Relaxed structures from a DFT study of a Ga vacancy near the interface of Al2O3 on GaN(0001)

They can include metastable forms and reference structures, such as a clean host or a free molecule. Learned potentials proposed many of the starting structures, and made any amorphous part.

A periodic cell (Al52Ga74H4N75O79, charge +1, net moment 2 μB), relaxed in HSE06:
284
Lattice="11.4785 0 0 -0.4415 11.47 0 -0.3313 -0.3754 23.6772" pbc="T T T"
N 7.888 5.492 0.046
N 0.822 10.093 0.048
N 8.767 2.45 0.109
N 2.542 4.004 0.096
N 10.978 4.788 0.142
N 6.563 0.175 0.249
N 0.359 1.694 0.204
N 4.775 6.263 0.173
N 6.994 8.554 0.163
N 3.94 9.366 0.221
N 1.707 7.069 0.267
N 10.073 7.834 0.276
N 9.184 10.901 0.259
Ga 5.183 1.485 0.697
Ga 2.178 2.195 0.722
Ga 7.379 3.736 0.681
Ga 10.494 3.012 0.784
Ga 4.33 4.473 0.759
Ga 1.247 5.254 0.818
Ga 9.599 6.017 0.809
Ga 6.579 6.753 0.782
Ga 3.505 7.574 0.833
Ga 0.362 8.367 0.842
Ga 5.702 9.832 0.85
Ga 2.569 10.628 0.762
Ga 10.989 11.344 0.802
Ga 8.326 0.729 0.856
Ga 8.719 9.093 0.877
N 5.193 1.468 2.682
N 2.119 2.227 2.689
N 10.505 2.998 2.732
N 7.402 3.752 2.68
N 4.314 4.515 2.718
N 6.538 6.814 2.739
N 2.547 10.65 2.724
N 10.959 11.402 2.748
N 8.296 0.716 2.784
N 1.234 5.293 2.755
N 9.617 6.049 2.759
N 3.445 7.589 2.768
N 0.358 8.363 2.777
N 8.734 9.12 2.807
N 5.661 9.882 2.782
Ga 5.643 3.245 3.344
Ga 6.517 0.213 3.384
Ga 3.437 0.964 3.36
Ga 0.357 1.726 3.37
Ga 8.729 2.509 3.38
Ga 2.554 4.006 3.368
Ga 10.944 4.78 3.387
Ga 7.845 5.527 3.366
Ga 4.769 6.3 3.366
Ga 1.676 7.078 3.404
Ga 10.066 7.837 3.403
Ga 6.967 8.596 3.415
Ga 3.876 9.387 3.382
Ga 0.8 10.143 3.416
Ga 9.185 10.912 3.408
N 6.509 0.229 5.337
N 3.413 0.984 5.322
N 0.335 1.742 5.331
N 8.723 2.512 5.34
N 5.628 3.271 5.304
N 2.529 4.033 5.322
N 10.927 4.798 5.336
N 7.835 5.563 5.32
N 4.75 6.337 5.316
N 3.856 9.413 5.333
N 1.649 7.1 5.351
N 10.055 7.862 5.362
N 6.956 8.636 5.363
N 0.774 10.161 5.366
N 9.171 10.93 5.361
Ga 4.299 4.551 5.934
Ga 11.374 -0.031 6.001
Ga 8.274 0.727 5.983
Ga 5.175 1.498 5.961
Ga 2.093 2.257 5.982
Ga 10.492 3.019 5.976
Ga 7.388 3.785 5.954
Ga 1.209 5.315 5.983
Ga 9.598 6.071 5.96
Ga 6.515 6.843 5.959
Ga 3.422 7.621 5.953
Ga 0.341 8.38 6.014
Ga 8.729 9.145 5.983
Ga 5.618 9.919 5.976
Ga 2.535 10.68 5.993
N 5.149 1.517 7.913
N 2.069 2.276 7.946
N 10.479 3.032 7.938
N 7.376 3.802 7.907
N 4.282 4.581 7.877
N 1.177 5.335 7.931
N 9.579 6.091 7.917
N 6.514 6.88 7.908
N 3.41 7.656 7.883
N 8.731 9.166 7.948
N 5.599 9.951 7.935
N 11.361 -0.015 7.97
N 8.261 0.727 7.954
N 0.324 8.416 7.989
N 2.507 10.702 7.959
Ga 8.703 2.528 8.533
Ga 5.593 3.305 8.513
Ga 2.526 4.078 8.547
Ga 7.814 5.589 8.546
Ga 4.723 6.376 8.496
Ga 10.042 7.859 8.533
Ga 6.942 8.681 8.521
Ga 6.468 0.27 8.582
Ga 3.394 1.016 8.594
Ga 0.313 1.763 8.609
Ga 10.89 4.83 8.572
Ga 1.669 7.125 8.621
Ga 3.828 9.418 8.56
Ga 0.758 10.194 8.62
Ga 9.166 10.945 8.603
N 5.576 3.331 10.448
N 4.757 6.402 10.412
N 8.691 2.539 10.474
N 2.546 4.072 10.498
N 7.775 5.587 10.512
N 1.771 7.041 10.478
N 9.915 7.8 10.543
N 6.928 8.746 10.467
N 3.79 9.454 10.525
N 6.422 0.325 10.558
N 3.371 1.045 10.562
N 0.28 1.79 10.599
N 10.841 4.842 10.553
O 0.821 10.545 10.55
N 9.197 10.954 10.601
Ga 7.328 3.787 11.046
Ga 1.192 5.389 11.023
Ga 6.463 6.92 11.025
Ga 10.42 3.052 11.123
Ga 4.31 4.654 11.055
Ga 3.396 7.632 11.123
Ga 5.569 9.983 11.082
Ga 8.22 0.776 11.156
Ga 5.078 1.634 11.211
Ga 2.064 2.346 11.152
N 10.974 8.305 11.165
Ga 8.656 9.21 11.164
Ga 2.559 10.746 11.209
Ga -0.145 0.055 11.34
Ga 9.475 5.998 11.297
H 8.288 0.741 12.698
O 6.505 7.336 12.808
O 7.248 3.386 12.873
O 4.696 4.798 12.916
O 0.992 5.195 12.857
O 3.829 7.51 12.937
O 5.366 9.966 12.931
O 4.62 2.054 13.013
O 1.753 2.633 12.971
O 8.991 8.869 12.974
O 10.331 3.044 13.063
O 8.981 6.086 13.158
O 2.584 10.906 13.161
O 0.021 0.053 13.466
Al 8.014 7.551 13.659
Al 5.565 3.373 13.761
Al 0.425 3.73 13.757
Al 5.267 8.295 13.837
Al 8.665 2.862 13.856
O 0.29 8.012 13.929
Al 3.964 6.051 13.952
Al 4.2 10.765 13.984
Al 0.831 6.425 14.105
Al 10.306 8.819 14.259
Al 1.222 11.236 14.299
Al 2.854 2.582 14.357
O 8.64 1.247 14.713
Al 10.232 0.362 14.865
O -0.382 5.233 14.859
O 2.424 6.126 14.861
O 6.936 8.491 14.871
O 4.131 3.671 15.044
Al 9.26 5.662 14.959
O 4.266 9.358 15.035
O 5.267 0.527 15.087
O 5.073 6.795 15.07
O 6.632 2.876 15.2
O 8.948 3.93 15.182
O 9.438 7.514 15.199
O 9.444 10.137 15.2
O 2.371 1.102 15.292
O 1.333 3.322 15.287
Al 6.969 1.08 15.52
O 0.854 10.161 15.56
O 7.477 5.807 15.707
Al 7.953 9.505 15.931
O 10.895 1.307 16.226
Al 6.471 7.213 16.161
Al 7.475 4.063 16.327
O 7.063 10.92 16.35
Al 1.089 1.992 16.543
Al -0.18 4.938 16.623
Al 2.391 6.431 16.602
Al 4.047 9.092 16.727
Al 4.664 0.844 16.75
Al 4.382 3.959 16.774
O 2.528 8.181 16.868
O 0.753 6.279 17.044
Al 1.02 9.231 16.97
O 9.689 5.71 17.055
O 7.941 8.217 17.149
O 6.3 1.381 17.237
Al 9.589 7.508 17.2
O 3.878 2.338 17.33
O 5.981 4.405 17.432
O 5.301 7.966 17.373
O 10.821 8.818 17.402
O 0.004 3.392 17.458
O 3.294 5.191 17.48
O 4.024 10.715 17.515
Al 9.942 2.234 17.639
O 8.642 3.503 17.689
Al 7.319 0.2 17.951
O 8.879 0.874 18.221
O 1.644 1.389 18.18
O 1.644 9.842 18.558
Al 9.093 4.964 18.671
Al 3.321 2.294 19.046
O 9.795 7.308 19.053
Al 5.108 7.632 19.104
Al 10.344 9.213 19.134
O 6.03 10.767 19.217
Al 1.603 -0.051 19.261
Al 5.918 4.582 19.264
O -0.549 10.948 19.284
O 10.628 2.08 19.353
Al 0.331 3.392 19.401
O 2.142 3.659 19.356
O 10.748 4.889 19.42
Al 2.965 5.286 19.414
O 8.754 10.056 19.381
Al 4.189 10.623 19.43
O 4.696 5.97 19.468
O 1.738 6.621 19.504
O 3.811 8.793 19.45
Al 9.932 0.421 19.593
O 3.495 0.573 19.64
O 4.812 3.242 19.711
O 7.61 5.057 19.674
Al 2.004 8.42 19.706
Al -0.151 6.624 19.795
Al 7.186 9.619 19.872
O 6.542 8.045 19.952
O 0.2 8.478 20.131
O 1.632 -0.287 21.157
O 9.307 0.614 21.31
O 6.765 2.092 21.331
O 0.544 3.558 21.317
O 3.083 5.09 21.325
O 4.057 10.604 21.361
O 5.855 4.759 21.515
O 10.811 6.271 21.537
O 2.106 8.651 21.513
O 3.413 2.263 21.558
Al 5.264 2.923 21.589
O 9.012 3.825 21.587
O 7.283 9.722 21.636
Al 3.214 0.435 21.709
Al 7.652 5.097 21.675
O 8.056 6.882 21.719
O 10.069 9.249 21.742
O 4.87 7.624 21.759
Al 0.521 9.573 21.777
Al 8.374 2.112 21.902
Al 2.248 3.615 21.892
Al 10.645 4.494 21.945
Al 6.672 8.04 21.911
Al 4.514 5.876 21.989
Al 9.67 7.503 22.119
Al 3.723 8.991 22.054
Al 8.802 10.47 22.111
H 6.259 -0.236 22.908
H 0.015 1.306 22.863
H 1.375 6.723 22.926
N 3.121 0.511 23.673
N 5.281 2.864 23.653

A periodic cell (Al52Ga74H4N75O79, charge +1), relaxed in HSE06:
284
Lattice="11.4785 0 0 -0.4415 11.47 0 -0.3313 -0.3754 23.6772" pbc="T T T"
N 7.887 5.5 0.044
N 0.822 10.101 0.045
N 8.767 2.462 0.107
N 2.544 4.011 0.097
N 10.978 4.796 0.143
N 6.561 0.186 0.245
N 0.36 1.707 0.2
N 4.774 6.27 0.172
N 6.991 8.562 0.162
N 3.939 9.373 0.218
N 1.708 7.077 0.266
N 10.073 7.844 0.276
N 9.183 10.911 0.255
Ga 5.183 1.494 0.701
Ga 2.178 2.204 0.726
Ga 7.379 3.746 0.684
Ga 10.494 3.021 0.787
Ga 4.33 4.482 0.765
Ga 1.247 5.261 0.818
Ga 9.599 6.025 0.81
Ga 6.578 6.76 0.781
Ga 3.507 7.582 0.834
Ga 0.363 8.374 0.841
Ga 5.7 9.844 0.847
Ga 2.571 10.637 0.761
Ga 10.989 11.357 0.793
Ga 8.323 0.742 0.851
Ga 8.717 9.103 0.875
N 5.194 1.483 2.684
N 2.121 2.239 2.692
N 10.505 3.011 2.733
N 7.403 3.767 2.68
N 4.316 4.527 2.723
N 6.539 6.822 2.735
N 2.553 10.663 2.719
N 10.961 11.419 2.735
N 8.294 0.734 2.777
N 1.237 5.301 2.751
N 9.619 6.06 2.759
N 3.452 7.6 2.766
N 0.364 8.374 2.776
N 8.733 9.134 2.804
N 5.658 9.897 2.777
Ga 6.517 0.226 3.384
Ga 3.44 0.976 3.363
Ga 0.358 1.74 3.373
Ga 8.729 2.525 3.384
Ga 5.647 3.259 3.351
Ga 2.556 4.018 3.376
Ga 10.948 4.793 3.39
Ga 7.847 5.54 3.368
Ga 4.773 6.311 3.375
Ga 1.685 7.083 3.396
Ga 10.068 7.85 3.398
Ga 6.96 8.606 3.404
Ga 3.876 9.398 3.386
Ga 0.804 10.163 3.401
Ga 9.187 10.935 3.391
N 6.509 0.243 5.337
N 3.418 1 5.324
N 0.336 1.759 5.334
N 8.724 2.535 5.343
N 5.637 3.288 5.312
N 2.533 4.048 5.33
N 10.934 4.813 5.337
N 7.842 5.581 5.32
N 4.76 6.349 5.326
N 1.668 7.1 5.335
N 6.942 8.647 5.344
N 3.853 9.422 5.337
N 0.781 10.191 5.344
N 9.173 10.966 5.336
N 10.062 7.886 5.359
Ga 4.304 4.566 5.945
Ga 8.71 9.185 5.929
Ga 11.374 -0.017 5.996
Ga 8.274 0.75 5.982
Ga 5.178 1.515 5.964
Ga 2.096 2.272 5.985
Ga 10.494 3.038 5.987
Ga 7.394 3.809 5.971
Ga 1.211 5.328 6.001
Ga 9.605 6.084 5.959
Ga 6.525 6.857 5.972
Ga 3.428 7.627 5.967
Ga 0.379 8.4 5.959
Ga 5.616 9.932 5.976
Ga 2.537 10.697 5.994
N 8.253 0.757 7.95
N 5.15 1.539 7.916
N 2.073 2.288 7.948
N 10.479 3.054 7.945
N 7.39 3.841 7.928
N 4.289 4.595 7.888
N 9.603 6.144 7.913
N 6.535 6.896 7.926
N 3.416 7.655 7.9
N 0.399 8.44 7.909
N 8.693 9.234 7.87
N 5.593 9.964 7.935
N 11.359 -0.008 7.97
N 1.178 5.346 7.952
N 2.508 10.717 7.964
Ga 10.086 7.977 8.328
Ga 8.706 2.549 8.545
Ga 5.605 3.326 8.523
Ga 4.742 6.387 8.509
Ga 6.95 8.706 8.52
Ga 6.464 0.284 8.578
Ga 3.396 1.027 8.594
Ga 0.314 1.776 8.601
Ga 2.532 4.088 8.557
Ga 10.886 4.862 8.623
Ga 7.859 5.627 8.583
Ga 3.826 9.422 8.561
Ga 0.756 10.198 8.613
Ga 9.153 10.975 8.605
Ga 1.661 7.132 8.652
N 9.973 8.304 10.248
N 4.797 6.404 10.428
N 6.398 0.328 10.548
N 8.675 2.539 10.488
N 5.583 3.333 10.461
N 2.564 4.066 10.509
N 1.772 7.043 10.521
N 6.945 8.771 10.474
N 3.787 9.447 10.526
N 3.353 1.021 10.563
N 0.309 1.74 10.59
N 10.872 4.69 10.589
N 7.854 5.607 10.566
N 10.475 7.229 10.561
O 0.773 10.418 10.593
N 9.165 11.038 10.613
Ga 1.182 5.367 11.024
Ga 6.512 6.933 11.037
Ga 10.426 2.951 11.139
Ga 7.335 3.804 11.06
Ga 4.322 4.659 11.066
Ga 3.416 7.623 11.128
Ga 5.561 9.987 11.078
Ga 8.177 0.802 11.174
Ga 5.063 1.628 11.206
Ga 2.068 2.34 11.155
Ga 8.644 9.303 11.213
Ga 2.533 10.717 11.204
Ga -0.147 0.041 11.332
Ga 9.561 5.827 11.505
H 8.188 0.725 12.716
O 6.559 7.36 12.816
O 7.241 3.388 12.887
O 4.697 4.794 12.934
O 0.994 5.129 12.862
O 3.871 7.523 12.938
O 5.381 9.975 12.932
O 4.604 2.039 13.017
O 1.748 2.568 12.98
O 9.1 8.809 12.958
O 10.321 2.998 13.095
O 2.574 10.874 13.164
O 8.938 6.001 13.286
O 0.004 0.035 13.454
Al 8.073 7.55 13.678
Al 5.554 3.36 13.769
Al 0.431 3.675 13.771
O 0.263 7.93 13.758
Al 5.308 8.301 13.835
Al 8.646 2.869 13.89
Al 3.982 6.068 13.949
Al 4.2 10.759 13.98
Al 0.828 6.378 14.08
Al 10.406 8.84 14.323
Al 1.192 11.182 14.282
Al 2.864 2.511 14.357
O 8.624 1.24 14.72
O 2.433 6.127 14.844
Al 10.214 0.368 14.856
O -0.365 5.197 14.884
O 6.973 8.482 14.879
O 4.292 9.358 15.038
O 5.252 0.527 15.092
O 4.127 3.615 15.053
Al 9.267 5.645 15.057
O 5.098 6.794 15.073
O 6.635 2.869 15.205
O 8.948 3.906 15.238
O 9.499 7.522 15.246
O 9.425 10.145 15.19
O 2.345 1.017 15.307
O 1.361 3.27 15.29
O 0.712 9.997 15.439
Al 6.959 1.072 15.521
O 7.49 5.8 15.796
Al 7.96 9.511 15.945
O 10.889 1.3 16.226
Al 6.484 7.216 16.179
Al 7.46 4.044 16.363
O 7.047 10.914 16.358
Al 1.083 1.974 16.553
Al -0.155 4.947 16.648
Al 2.405 6.441 16.582
Al 4.061 9.095 16.728
Al 4.66 0.841 16.759
Al 4.364 3.942 16.775
O 2.532 8.197 16.84
O 0.764 6.313 17.028
Al 1 9.208 16.952
O 9.712 5.71 17.07
O 6.295 1.382 17.241
Al 9.589 7.515 17.213
O 7.943 8.228 17.167
O 3.861 2.323 17.343
O 5.96 4.376 17.446
O 5.302 7.964 17.38
O 10.809 8.83 17.423
O 0.011 3.391 17.46
O 3.285 5.191 17.47
O 4.021 10.713 17.519
Al 9.936 2.242 17.64
O 8.636 3.507 17.725
Al 7.317 0.202 17.955
O 8.878 0.876 18.218
O 1.628 1.379 18.187
O 1.629 9.843 18.528
Al 9.093 4.973 18.687
Al 3.324 2.293 19.067
O 9.791 7.305 19.064
Al 5.102 7.632 19.11
Al 10.335 9.219 19.153
O 6.027 10.771 19.221
Al 1.598 -0.056 19.263
Al 5.912 4.581 19.271
O -0.554 10.949 19.301
O 10.624 2.084 19.353
Al 0.331 3.389 19.406
O 2.141 3.659 19.354
O 10.757 4.894 19.42
Al 2.959 5.289 19.411
O 3.803 8.797 19.442
O 8.746 10.063 19.383
Al 4.19 10.625 19.434
O 4.688 5.969 19.464
O 1.734 6.626 19.499
Al 9.927 0.427 19.594
O 3.491 0.567 19.64
O 4.81 3.239 19.721
O 7.602 5.071 19.678
Al 1.999 8.425 19.699
Al -0.151 6.628 19.804
Al 7.181 9.621 19.873
O 6.536 8.049 19.954
O 0.201 8.482 20.132
O 1.636 -0.291 21.156
O 9.302 0.622 21.309
O 6.765 2.099 21.333
O 0.542 3.559 21.32
O 3.078 5.094 21.323
O 4.057 10.605 21.361
O 5.851 4.765 21.514
O 10.811 6.276 21.541
O 2.106 8.652 21.508
O 3.404 2.263 21.552
Al 5.264 2.927 21.596
O 9.011 3.834 21.583
O 7.279 9.727 21.636
Al 3.213 0.436 21.713
Al 7.649 5.105 21.678
O 8.053 6.89 21.719
O 10.065 9.253 21.734
O 4.866 7.626 21.754
Al 0.522 9.575 21.779
Al 8.374 2.121 21.902
Al 2.246 3.619 21.896
Al 10.644 4.499 21.949
Al 6.669 8.046 21.913
Al 4.509 5.879 21.99
Al 9.667 7.509 22.121
Al 3.72 8.993 22.055
Al 8.798 10.477 22.108
H 6.254 -0.223 22.904
H 0.018 1.326 22.858
H 1.377 6.73 22.925
N 3.121 0.52 23.673
N 5.279 2.873 23.653

A periodic cell (Al52Ga74H4N75O79, net moment 1 μB), relaxed in HSE06:
284
Lattice="11.4785 0 0 -0.4415 11.47 0 -0.3313 -0.3754 23.6772" pbc="T T T"
N 7.861 5.502 0.044
N 0.792 10.095 0.038
N 8.742 2.462 0.111
N 2.526 4.01 0.085
N 10.954 4.793 0.121
N 6.539 0.18 0.229
N 0.337 1.695 0.19
N 4.748 6.271 0.162
N 6.963 8.56 0.151
N 3.905 9.372 0.185
N 1.684 7.07 0.253
N 10.046 7.837 0.291
N 9.153 10.892 0.281
Ga 5.159 1.49 0.671
Ga 2.159 2.2 0.698
Ga 7.356 3.742 0.668
Ga 4.311 4.478 0.747
Ga 2.544 10.633 0.736
Ga 8.3 0.738 0.843
Ga 10.475 3.017 0.761
Ga 1.224 5.251 0.794
Ga 9.578 6.01 0.795
Ga 6.554 6.757 0.763
Ga 3.483 7.58 0.809
Ga 0.342 8.365 0.828
Ga 5.67 9.837 0.816
Ga 10.964 11.345 0.789
Ga 8.685 9.088 0.877
N 5.188 1.459 2.662
N 2.115 2.218 2.668
N 10.503 2.988 2.714
N 7.397 3.743 2.671
N 4.31 4.506 2.71
N 1.23 5.279 2.739
N 9.614 6.03 2.748
N 6.531 6.802 2.725
N 3.44 7.577 2.749
N 2.543 10.639 2.704
N 10.955 11.392 2.734
N 8.288 0.709 2.771
N 0.356 8.346 2.766
N 8.725 9.105 2.802
N 5.652 9.872 2.754
Ga 3.435 0.956 3.332
Ga 0.356 1.717 3.347
Ga 5.642 3.232 3.327
Ga 7.84 5.514 3.348
Ga 4.766 6.287 3.349
Ga 6.51 0.202 3.36
Ga 8.729 2.501 3.362
Ga 2.552 3.992 3.351
Ga 10.944 4.764 3.373
Ga 1.677 7.059 3.383
Ga 10.06 7.818 3.378
Ga 6.956 8.583 3.393
Ga 3.874 9.373 3.355
Ga 0.798 10.13 3.39
Ga 9.179 10.901 3.381
N 6.521 0.204 5.312
N 3.429 0.966 5.291
N 0.353 1.722 5.305
N 8.744 2.492 5.321
N 5.646 3.248 5.29
N 2.546 4.005 5.312
N 10.947 4.767 5.326
N 7.849 5.537 5.301
N 4.766 6.309 5.305
N 1.67 7.063 5.337
N 10.065 7.829 5.333
N 6.967 8.608 5.337
N 3.876 9.378 5.305
N 0.789 10.132 5.34
N 9.184 10.906 5.328
Ga 5.191 1.473 5.941
Ga 7.409 3.76 5.943
Ga 4.317 4.523 5.924
Ga 9.612 6.037 5.942
Ga 6.536 6.816 5.944
Ga 3.446 7.592 5.932
Ga 8.743 9.12 5.948
Ga 5.639 9.892 5.95
Ga 2.562 10.658 5.944
Ga 11.386 -0.05 5.962
Ga 8.291 0.705 5.953
Ga 2.108 2.226 5.968
Ga 10.512 2.986 5.972
Ga 1.227 5.275 5.969
Ga 0.349 8.344 5.959
N -0.081 -0.049 7.914
N 8.298 0.698 7.909
N 5.182 1.484 7.889
N 2.1 2.233 7.933
N 10.523 2.984 7.936
N 7.418 3.769 7.892
N 4.312 4.545 7.871
N 1.216 5.282 7.939
N 9.613 6.038 7.889
N 6.551 6.841 7.891
N 3.443 7.609 7.881
N 0.354 8.346 7.939
N 8.765 9.128 7.896
N 5.638 9.909 7.9
N 2.561 10.668 7.888
Ga 6.516 0.232 8.545
Ga 8.74 2.484 8.53
Ga 5.639 3.269 8.497
Ga 4.778 6.332 8.489
Ga 1.69 7.079 8.512
Ga 10.061 7.816 8.511
Ga 6.985 8.645 8.507
Ga 3.87 9.396 8.531
Ga 0.804 10.14 8.51
Ga 3.431 0.97 8.577
Ga 0.353 1.706 8.626
Ga 2.57 4.012 8.55
Ga 10.909 4.779 8.576
Ga 7.852 5.553 8.553
Ga 9.201 10.908 8.564
N 5.636 3.299 10.419
N 4.8 6.357 10.414
N 9.807 7.698 10.428
N 6.988 8.702 10.439
N 0.893 10.371 10.425
N 6.494 0.281 10.494
N 3.416 0.99 10.534
N 8.742 2.489 10.466
N 2.597 4.021 10.517
N 7.821 5.553 10.514
N 1.879 6.917 10.456
N 3.861 9.418 10.481
N 9.23 10.916 10.518
N 0.35 1.69 10.627
N 10.875 4.776 10.557
Ga 7.391 3.745 11.056
Ga 4.383 4.594 11.081
Ga 1.196 5.229 11.067
Ga 6.54 6.9 11.079
Ga 3.543 7.647 11.127
Ga 8.754 9.169 11.126
Ga 5.648 9.957 11.059
Ga 8.285 0.711 11.156
Ga 5.168 1.57 11.164
Ga 2.128 2.258 11.231
Ga 10.468 2.961 11.152
Ga 2.606 10.681 11.238
Ga -0.084 -0.136 11.317
Ga 9.537 5.995 11.334
H 8.337 0.654 12.694
O 6.651 7.409 12.836
O 4.832 1.969 12.925
O 7.319 3.395 12.877
O 4.765 4.791 12.924
O 1.069 5.062 12.879
O 3.92 7.509 12.907
O 9.128 8.971 12.918
O 5.371 9.977 12.876
O 1.834 2.505 13.074
O 10.373 3.023 13.077
O -0.176 10.76 13.064
O 2.609 10.892 13.104
O 9.035 6.103 13.151
O 0.202 7.853 13.541
Al 8.212 7.686 13.7
Al 5.606 3.324 13.754
Al 0.469 3.621 13.833
Al 5.351 8.359 13.824
Al 8.709 2.898 13.896
Al 4.032 6.07 13.947
Al 4.209 10.844 13.936
Al 10.685 9.245 14.001
Al 0.822 6.378 14.05
Al 1.607 -0.222 14.326
Al 2.81 2.473 14.581
O 8.643 1.314 14.739
O 2.455 6.152 14.806
O -0.326 5.169 14.859
O 6.981 8.618 14.87
O 5.503 0.461 15.006
O 4.126 3.623 15.021
Al 9.295 5.706 14.956
O 4.275 9.395 14.976
O 0.37 0.887 15.104
O 5.119 6.86 15.053
O 6.642 2.954 15.23
O 8.95 3.985 15.216
O 9.478 7.549 15.16
O 9.49 10.223 15.197
O 2.997 0.825 15.254
O 0.781 9.821 15.315
Al 10.133 0.49 15.363
O 1.338 3.195 15.411
Al 7.01 1.147 15.579
O 7.489 5.887 15.739
Al 8.009 9.615 15.939
Al 6.514 7.316 16.146
Al 7.444 4.177 16.337
Al 4.479 0.836 16.499
Al 2.409 6.46 16.546
O 7.28 11.079 16.529
Al 0.604 1.954 16.64
Al -0.184 4.997 16.647
Al 4.05 9.131 16.66
Al 4.349 3.955 16.759
O 10.323 1.366 16.87
O 0.752 6.385 16.941
O 2.552 8.2 16.853
Al 0.987 9.166 16.901
O 9.722 5.785 17.002
Al 9.589 7.572 17.039
O 7.954 8.289 17.131
O 6.142 1.397 17.195
O 3.82 2.362 17.306
O 5.918 4.472 17.42
O 5.304 8.028 17.358
O 10.783 8.849 17.427
O 3.951 10.736 17.448
O -0.082 3.493 17.541
O 3.252 5.209 17.458
O 8.5 3.775 17.808
Al 9.581 2.428 18.037
Al 7.158 0.334 18.056
O 1.495 1.38 18.12
O 1.557 9.858 18.503
Al 9.058 5.32 18.715
O 8.491 1.157 18.761
Al 3.299 2.318 18.989
O 9.696 7.204 19.017
Al 5.06 7.668 19.076
Al 10.273 9.278 19.106
Al 1.52 -0.022 19.22
Al 5.886 4.627 19.236
O 5.901 10.766 19.227
Al 4.078 10.643 19.346
O -0.636 10.996 19.313
Al 0.296 3.437 19.412
O 2.118 3.664 19.362
Al 2.922 5.308 19.389
O 3.737 8.804 19.434
O 8.686 10.098 19.371
O 10.555 2.163 19.536
O 10.7 4.933 19.489
O 4.645 6.006 19.462
O 1.673 6.635 19.48
O 3.388 0.601 19.606
Al 9.851 0.471 19.685
O 4.792 3.269 19.701
O 7.534 5.193 19.725
Al 1.933 8.438 19.66
Al -0.198 6.651 19.816
O 6.486 8.083 19.948
Al 7.109 9.669 19.859
O 0.107 8.491 20.087
O 1.571 -0.276 21.145
O 0.532 3.605 21.33
O 3.04 5.124 21.313
O 3.972 10.622 21.321
O 9.306 0.617 21.417
O 6.726 2.092 21.361
O 5.806 4.769 21.54
O 2.03 8.656 21.477
O 3.396 2.277 21.563
Al 5.233 2.939 21.571
O 8.959 3.853 21.595
O 10.783 6.317 21.564
O 7.234 9.751 21.631
Al 3.16 0.452 21.674
Al 7.602 5.127 21.659
O 8.018 6.918 21.735
O 4.823 7.645 21.753
O 10.026 9.259 21.753
Al 0.467 9.594 21.763
Al 8.344 2.129 21.899
Al 2.232 3.635 21.873
Al 10.605 4.519 21.908
Al 6.627 8.065 21.889
Al 4.475 5.896 21.971
Al 3.658 9.007 22.004
Al 9.628 7.523 22.14
Al 8.756 10.467 22.138
H -0.015 1.301 22.848
H 6.242 -0.222 22.887
H 1.346 6.723 22.912
N 3.093 0.516 23.654
N 5.257 2.871 23.657
